Relaxed structures: Im-3m Nb(110) on Pc Ag2ZnSiO4(010)

10 cells of Nb(110) on 2 of Ag2ZnSiO4(010), with [1-1-5] along [001]; the film is strained by +2.9% and −4.7% in the plane and +2.2% along its normal. The learned potential PET-MAD placed the film on the substrate, for up to three pairs of terminations. DFT then relaxed up to 6 Å on each side of the interface, with the rest of the substrate held and the rest of the film rigid, and the same atoms of each slab alone.

The interface (Ag40Nb50O80Si20Zn20), relaxed in r2SCAN+rVV10:
210
Lattice="5.3016 6.9467 0 -5.5353 6.9467 0 0 0 50.4" pbc="T T F"
O -3.165 6.5 6.633
O 2.254 6.5 6.633
O 1.981 3.814 6.985
O 1.864 10.761 6.985
Ag -5.315 6.994 7.096
Ag 0.103 6.994 7.096
Ag -2.908 8.609 7.132
Ag 2.51 8.609 7.132
Zn 0.157 3.638 7.359
O -1.085 5.029 7.365
Zn 0.04 10.585 7.359
O -1.202 11.976 7.365
Si -2.712 5.21 7.482
Si 2.706 5.21 7.482
O -0.478 2.003 8.087
O -0.595 8.95 8.087
O -3.144 5.394 9.075
O 2.274 5.394 9.075
Si -0.013 1.705 9.641
Si -0.13 8.652 9.641
O -3.951 8.396 9.748
O 1.467 8.396 9.748
Ag -0.053 5.235 9.802
Ag -0.17 12.182 9.802
Zn -2.828 6.918 10.228
Zn 2.59 6.918 10.228
O -0.931 7.338 10.179
O 4.487 7.338 10.179
Ag -2.84 10.363 10.173
Ag 2.578 10.363 10.173
O -0.407 3.042 10.505
O -0.524 9.989 10.505
O -3.174 6.499 12.117
O 2.245 6.499 12.117
Zn -0.03 3.457 12.365
O 1.875 3.853 12.439
Ag -5.468 6.924 12.411
Ag -0.05 6.924 12.411
Zn -0.147 10.403 12.365
O 1.758 10.8 12.439
O -1.151 4.944 12.894
Ag -2.875 8.672 12.911
Ag 2.543 8.672 12.911
O -1.268 11.891 12.894
Si -2.763 5.177 12.997
Si 2.656 5.177 12.997
O -0.442 1.953 13.522
O -0.559 8.899 13.522
O -3.209 5.426 14.552
O 2.209 5.426 14.552
Si 0.005 1.704 15.077
Si -0.112 8.651 15.077
Ag -0.108 5.198 15.163
O -3.919 8.418 15.18
O 1.5 8.418 15.18
Ag -0.225 12.145 15.163
O -0.893 7.327 15.635
O 4.525 7.327 15.635
Ag -2.7 3.451 15.663
Zn -2.797 6.93 15.709
Zn 2.621 6.93 15.709
Ag -2.817 10.398 15.663
O -0.406 3.026 15.957
O -0.523 9.972 15.957
O -3.174 6.499 17.576
O 2.245 6.499 17.576
Zn -0.03 3.457 17.824
Zn -0.147 10.403 17.824
O 1.875 3.853 17.898
Ag -5.468 6.924 17.87
Ag -0.05 6.924 17.87
O 1.758 10.8 17.898
O -1.151 4.944 18.353
Ag -2.875 8.672 18.37
Ag 2.543 8.672 18.37
O -1.268 11.891 18.353
Si -2.763 5.177 18.456
Si 2.656 5.177 18.456
O -0.442 1.953 18.981
O -0.559 8.899 18.981
O -3.209 5.426 20.011
O 2.209 5.426 20.011
Si 0.005 1.704 20.536
Si -0.112 8.651 20.536
Ag -0.108 5.198 20.622
O -3.919 8.418 20.639
O 1.5 8.418 20.639
Ag -0.225 12.145 20.622
Ag -2.7 3.451 21.122
O -0.893 7.327 21.094
O 4.525 7.327 21.094
Ag -2.817 10.398 21.122
Zn -2.797 6.93 21.168
Zn 2.621 6.93 21.168
O -0.406 3.026 21.416
O -0.523 9.972 21.416
O -3.174 6.499 23.035
O 2.245 6.499 23.035
Zn -0.03 3.457 23.284
Ag -5.468 6.924 23.329
Ag -0.05 6.924 23.329
Zn -0.147 10.403 23.284
O 1.875 3.853 23.357
O 1.758 10.8 23.357
O -1.151 4.944 23.812
Ag -2.875 8.672 23.829
Ag 2.543 8.672 23.829
O -1.268 11.891 23.812
Si -2.763 5.177 23.916
Si 2.656 5.177 23.916
O -0.442 1.953 24.44
O -0.559 8.899 24.44
O -3.209 5.426 25.47
O 2.209 5.426 25.47
Si 0.005 1.704 25.995
Si -0.112 8.651 25.995
Ag -0.108 5.198 26.081
O -3.919 8.418 26.098
O 1.5 8.418 26.098
Ag -0.225 12.145 26.081
Ag -2.7 3.451 26.581
Zn -2.797 6.93 26.627
Zn 2.621 6.93 26.627
O -0.893 7.327 26.553
O 4.525 7.327 26.553
Ag -2.817 10.398 26.581
O -0.406 3.026 26.875
O -0.523 9.972 26.875
O -3.514 6.482 28.34
O 2.188 6.515 28.483
O 1.717 3.853 28.677
Zn -0.2 3.573 28.769
Ag 5.084 7.016 28.774
Zn -0.123 10.396 28.788
O -1.252 5.196 28.877
Ag -0.203 7.175 28.909
Ag -2.944 8.673 28.938
O 1.778 10.787 28.907
Si -2.835 5.292 29.23
O -1.384 11.751 29.196
Si 2.565 5.117 29.266
Ag 2.624 8.65 29.325
O -0.138 9.009 30.26
O -0.737 2.893 30.564
O 2.075 5.292 30.812
O -3.124 5.721 30.777
O 4.432 7.222 30.962
O -3.988 8.523 31.04
Si -0.057 1.633 31.334
Si 0.161 8.562 31.764
Ag 0.252 4.696 32.041
Zn 2.999 6.36 32.108
Zn -2.926 7.215 32.1
O 1.654 8.046 32.15
Ag -2.805 10.315 32.134
Ag 0.188 12.426 32.142
Ag -2.403 4.2 32.211
O -0.919 7.45 32.336
O -0.079 9.77 32.927
O -0.176 1.725 33.018
Nb -1.072 5.734 34.348
Nb 1.69 7.743 34.29
Nb -1.248 8.447 34.309
Nb -1.219 11.219 34.35
Nb 1.58 2.144 34.393
Nb -1.107 3.015 34.44
Nb 1.678 5.01 34.444
Nb 4.371 7.089 34.408
Nb 1.407 10.49 34.412
Nb -3.813 6.288 34.571
Nb 0.275 3.992 36.74
Nb 2.951 6.054 36.741
Nb 0.237 6.746 36.712
Nb 0.176 9.474 36.726
Nb -2.552 10.199 36.743
Nb 0.311 1.198 36.763
Nb -2.426 4.636 36.764
Nb -2.491 7.428 36.771
Nb 2.905 8.816 36.761
Nb 0.113 12.26 36.776
Nb 1.661 2.217 39.114
Nb -1.06 2.912 39.114
Nb 1.614 4.996 39.114
Nb -1.107 5.691 39.114
Nb -3.828 6.385 39.114
Nb 4.288 7.08 39.114
Nb 1.568 7.775 39.114
Nb -1.153 8.469 39.114
Nb 1.521 10.553 39.114
Nb -1.2 11.248 39.114
Nb 0.322 1.176 41.511
Nb 0.275 3.955 41.511
Nb -2.446 4.649 41.511
Nb 2.95 6.039 41.511
Nb 0.229 6.734 41.511
Nb -2.492 7.428 41.511
Nb 2.903 8.818 41.511
Nb 0.182 9.512 41.511
Nb -2.539 10.207 41.511
Nb 0.135 12.291 41.511
Nb 1.655 2.215 43.781
Nb -1.066 2.91 43.781
Nb 1.609 4.994 43.781
Nb -1.112 5.689 43.781
Nb -3.833 6.384 43.781
Nb 4.283 7.078 43.781
Nb 1.562 7.773 43.781
Nb -1.159 8.468 43.781
Nb 1.515 10.552 43.781
Nb -1.206 11.246 43.781

The strained slab of Im-3m Nb(110) alone (Nb50), relaxed in r2SCAN+rVV10:
50
Lattice="5.3016 6.9467 0 -5.5353 6.9467 0 0 0 22.4" pbc="T T F"
Nb 1.644 2.227 6.539
Nb -1.077 2.921 6.54
Nb 1.597 5.006 6.54
Nb -1.124 5.7 6.539
Nb -3.845 6.396 6.54
Nb 4.272 7.09 6.539
Nb 1.55 7.784 6.539
Nb -1.17 8.479 6.54
Nb 1.504 10.563 6.539
Nb -1.217 11.258 6.539
Nb 0.308 1.186 8.818
Nb 0.262 3.964 8.817
Nb -2.459 4.659 8.817
Nb 2.936 6.048 8.817
Nb 0.215 6.743 8.817
Nb -2.506 7.438 8.817
Nb 2.889 8.827 8.817
Nb 0.168 9.522 8.817
Nb -2.553 10.217 8.817
Nb 0.121 12.301 8.817
Nb 1.647 2.229 11.2
Nb -1.074 2.924 11.2
Nb 1.6 5.008 11.2
Nb -1.121 5.702 11.2
Nb -3.842 6.397 11.2
Nb 4.274 7.092 11.2
Nb 1.554 7.786 11.2
Nb -1.167 8.481 11.2
Nb 1.507 10.565 11.2
Nb -1.214 11.26 11.2
Nb 0.308 1.188 13.597
Nb 0.261 3.967 13.597
Nb -2.46 4.661 13.597
Nb 2.935 6.051 13.597
Nb 0.215 6.745 13.597
Nb -2.506 7.44 13.597
Nb 2.889 8.829 13.597
Nb 0.168 9.524 13.597
Nb -2.553 10.219 13.597
Nb 0.121 12.303 13.597
Nb 1.641 2.227 15.867
Nb -1.079 2.922 15.867
Nb 1.595 5.006 15.867
Nb -1.126 5.701 15.867
Nb -3.847 6.395 15.867
Nb 4.269 7.09 15.867
Nb 1.548 7.785 15.867
Nb -1.173 8.479 15.867
Nb 1.501 10.563 15.867
Nb -1.22 11.258 15.867
